Relaxed structures: Pm-3m TaIr3(111) on R-3m PdCoO2(0001)

1 cell of TaIr3(111) on 4 of PdCoO2(0001), with [01-1] along [1-210]; the film is strained by +2.5% and +2.5% in the plane and −0.9% along its normal. The learned potential PET-MAD placed the film on the substrate, for up to three pairs of terminations. DFT then relaxed up to 6 Å on each side of the interface, with the rest of the substrate held and the rest of the film rigid, and the same atoms of each slab alone.

The interface (8 Co, 18 Ir, 16 O, 8 Pd and 6 Ta atoms), relaxed in r2SCAN+rVV10:
56
Lattice="5.634 0 0 -2.817 4.8792 0 0 0 38.4" pbc="T T F"
O 1.409 0.821 7.69
O 4.226 0.821 7.69
O 0.001 3.26 7.69
O 2.818 3.26 7.69
Co 0 1.634 8.557
Co 2.817 1.634 8.557
Co -1.409 4.073 8.557
Co 1.409 4.073 8.557
O 0.002 0.007 9.543
O 2.819 0.007 9.543
O -1.407 2.447 9.543
O 1.41 2.447 9.543
Pd 0.003 0.003 11.507
Pd 2.82 0.003 11.507
Pd -1.406 2.442 11.507
Pd 1.411 2.442 11.507
O 0.003 0 13.501
O 2.819 0 13.501
O -1.405 2.439 13.501
O 1.411 2.439 13.501
Co 1.412 0.812 14.462
Co 4.227 0.812 14.46
Co 0.003 3.255 14.46
Co 2.82 3.253 14.457
O 0.002 1.627 15.419
O 2.82 1.636 15.421
O -1.414 4.061 15.421
O 1.418 4.062 15.42
Pd 0.003 1.625 17.469
Pd 2.821 1.613 17.526
Pd -1.395 4.069 17.526
Pd 1.403 4.069 17.53
Ir 1.444 0.793 19.727
Ir 4.196 0.79 19.732
Ir 0.005 3.29 19.732
Ta 2.817 3.252 19.702
Ir -1.408 2.439 21.893
Ir 1.419 2.438 21.897
Ir -2.811 4.871 21.897
Ta 0.003 4.877 21.89
Ta 0.004 1.624 24.136
Ir 2.823 1.629 24.122
Ir -1.408 4.059 24.122
Ir 1.417 4.06 24.122
Ir 1.416 0.809 26.335
Ir 4.233 0.807 26.334
Ir 0.006 3.25 26.334
Ta 2.825 3.248 26.334
Ir -1.399 2.434 28.567
Ir 1.413 2.432 28.568
Ir -2.811 4.878 28.566
Ta 0.005 4.873 28.63
Ta 0.009 1.62 30.68
Ir 2.828 1.588 30.735
Ir -1.373 4.076 30.735
Ir 1.39 4.077 30.736

The strained slab of Pm-3m TaIr3(111) alone (18 Ir and 6 Ta atoms), relaxed in r2SCAN+rVV10:
24
Lattice="5.634 0 0 -2.817 4.8792 0 0 0 25.6" pbc="T T F"
Ir 1.448 0.788 7.321
Ir 4.181 0.794 7.324
Ir -0.008 3.297 7.324
Ta 2.804 3.258 7.347
Ta 0.001 4.877 9.412
Ir 1.421 2.442 9.469
Ir 4.213 2.444 9.469
Ir 2.819 4.863 9.47
Ta -0.004 1.627 11.716
Ir 2.817 1.629 11.694
Ir -1.414 4.061 11.694
Ir 1.41 4.062 11.691
Ir 1.411 0.81 13.905
Ir 4.228 0.808 13.903
Ta 2.82 3.249 13.904
Ir 0.001 3.251 13.903
Ir -1.404 2.435 16.136
Ir 1.408 2.433 16.137
Ir -2.816 4.879 16.135
Ta 0 4.874 16.199
Ta 0.004 1.621 18.249
Ir 2.823 1.589 18.304
Ir -1.378 4.077 18.304
Ir 1.384 4.078 18.305

The interface (8 Co, 18 Ir, 16 O, 8 Pd and 6 Ta atoms), relaxed in r2SCAN+rVV10:
56
Lattice="5.634 0 0 -2.817 4.8792 0 0 0 36" pbc="T T F"
Pd 0.01 0.014 6.529
Pd 2.827 0.014 6.529
Pd -1.399 2.454 6.529
Pd 1.418 2.454 6.529
O 2.815 0.003 8.594
O 5.632 0.003 8.594
O 1.406 2.442 8.594
O 4.223 2.442 8.594
Co 1.405 0.815 9.532
Co 4.223 0.815 9.532
Co -0.003 3.255 9.532
Co 2.814 3.255 9.532
O -0.002 1.629 10.488
O 2.815 1.629 10.488
O -1.411 4.068 10.488
O 1.406 4.068 10.488
Pd -0.002 1.626 12.479
Pd 2.815 1.627 12.475
Pd -1.412 4.067 12.48
Pd 1.407 4.067 12.479
O -0.004 1.625 14.477
O 2.814 1.626 14.473
O -1.413 4.066 14.478
O 1.406 4.067 14.477
Co 2.813 0.009 15.425
Co 5.63 0 15.438
Co 1.412 2.435 15.424
Co 4.214 2.435 15.425
O 1.416 0.821 16.403
O 4.212 0.818 16.403
O 2.812 3.239 16.403
O -0.003 3.252 16.447
Ir 1.389 0.8 18.477
Ir 4.245 0.799 18.473
Ta -0.003 3.251 18.462
Ir 2.816 3.272 18.477
Ir -0.003 1.649 20.631
Ta 2.813 1.626 20.561
Ir -1.396 4.056 20.631
Ir 1.385 4.053 20.631
Ta 5.629 0 22.879
Ir -1.409 2.44 22.858
Ir 1.404 2.44 22.858
Ir -0.004 4.875 22.858
Ir 1.403 0.816 25.065
Ir 4.218 0.813 25.065
Ta -0.007 3.253 25.066
Ir 2.811 3.253 25.067
Ir -0.006 1.624 27.299
Ir -1.419 4.068 27.3
Ir 1.404 4.069 27.297
Ta 2.807 1.628 27.361
Ta 2.81 4.878 29.411
Ir 2.811 0.031 29.468
Ir 1.429 2.423 29.467
Ir 4.192 2.42 29.467
